Relaxed structures: MnRhZn6

In MnRhZn6, every Rh atom was replaced by Co, Ni or Cu. Each began in the structure of MnRhZn6, and the atoms and the lattice relaxed within its symmetry.

MnRhZn6 (Fm-3m), spin-polarized, relaxed in PBEsol (VASP):
{"group": "Fm-3m", "cell": {"a": 7.505}, "sites": [["Mn", "4a", 0, 0, 0], ["Rh", "4b", 0, 0, 0.5], ["Zn", "24d", 0, 0.25, 0.25]]}

MnCoZn6 (Fm-3m), spin-polarized, relaxed in PBEsol (VASP):
{"group": "Fm-3m", "cell": {"a": 7.407}, "sites": [["Co", "4b", 0, 0, 0.5], ["Mn", "4a", 0, 0, 0], ["Zn", "24d", 0, 0.25, 0.25]]}

MnNiZn6 (Fm-3m), spin-polarized, not the ground state, relaxed in PBEsol (VASP):
{"group": "Fm-3m", "cell": {"a": 7.42}, "sites": [["Mn", "4a", 0, 0, 0], ["Ni", "4b", 0, 0, 0.5], ["Zn", "24d", 0, 0.25, 0.25]]}

MnCuZn6 (Fm-3m), spin-polarized, not the ground state, relaxed in PBEsol (VASP):
{"group": "Fm-3m", "cell": {"a": 7.475}, "sites": [["Cu", "4b", 0, 0, 0.5], ["Mn", "4a", 0, 0, 0], ["Zn", "24d", 0, 0.25, 0.25]]}
